Relaxed crystal structures

Sr2Pd2Zn (Immm), relaxed in r2SCAN:
{"group": "Immm", "cell": {"a": 4.364, "b": 5.874, "c": 9.367}, "sites": [["Sr", "4i", 0, 0, 0.3049], ["Pd", "4g", 0, 0.2461, 0], ["Zn", "2b", 0, 0.5, 0.5]]}

Sr2Pt2Al (Immm), relaxed in r2SCAN:
{"group": "Immm", "cell": {"a": 4.211, "b": 5.85, "c": 9.698}, "sites": [["Sr", "4i", 0, 0, 0.3073], ["Pt", "4g", 0, 0.2443, 0], ["Al", "2b", 0, 0.5, 0.5]]}

LiSr2Pt2 (Immm), relaxed in PBEsol:
{"group": "Immm", "cell": {"a": 4.379, "b": 5.677, "c": 9.146}, "sites": [["Sr", "4i", 0, 0, 0.3045], ["Pt", "4g", 0, 0.2547, 0], ["Li", "2b", 0, 0.5, 0.5]]}

Sr2LaN2 (R-3m), relaxed in PBEsol:
{"group": "R-3m", "cell": {"a": 3.753, "c": 29.789}, "sites": [["Sr", "6c", 0, 0, 0.2368], ["N", "6c", 0, 0, 0.3835], ["La", "3a", 0, 0, 0]]}

Sr2Pd2H (P4/mmm), relaxed in PBEsol:
{"group": "P4/mmm", "cell": {"a": 3.743, "c": 7.099}, "sites": [["Sr", "1c", 0.5, 0.5, 0], ["Sr", "1d", 0.5, 0.5, 0.5], ["Pd", "2g", 0, 0, 0.2603], ["H", "1a", 0, 0, 0]]}

LiSr2Pd2 (Immm), relaxed in r2SCAN:
{"group": "Immm", "cell": {"a": 4.432, "b": 5.896, "c": 9.361}, "sites": [["Sr", "4i", 0, 0, 0.3045], ["Pd", "4g", 0, 0.2527, 0], ["Li", "2b", 0, 0.5, 0.5]]}

Sr2Pt2Be (Immm), relaxed in r2SCAN:
{"group": "Immm", "cell": {"a": 3.962, "b": 5.901, "c": 9.533}, "sites": [["Sr", "4i", 0, 0, 0.309], ["Pt", "4g", 0, 0.2291, 0], ["Be", "2b", 0, 0.5, 0.5]]}

NaSr2Pt2 (Immm), relaxed in r2SCAN:
{"group": "Immm", "cell": {"a": 4.631, "b": 6.31, "c": 8.85}, "sites": [["Sr", "4i", 0, 0, 0.2943], ["Pt", "4g", 0, 0.2906, 0], ["Na", "2b", 0, 0.5, 0.5]]}

Sr2YN2 (R-3m), relaxed in PBEsol:
{"group": "R-3m", "cell": {"a": 3.594, "c": 29.19}, "sites": [["Sr", "6c", 0, 0, 0.2382], ["N", "6c", 0, 0, 0.3803], ["Y", "3a", 0, 0, 0]]}

Sr2Rh2Sn (Immm), relaxed in PBEsol:
{"group": "Immm", "cell": {"a": 4.266, "b": 5.878, "c": 9.488}, "sites": [["Sr", "4i", 0, 0, 0.2991], ["Rh", "4g", 0, 0.2687, 0], ["Sn", "2b", 0, 0.5, 0.5]]}
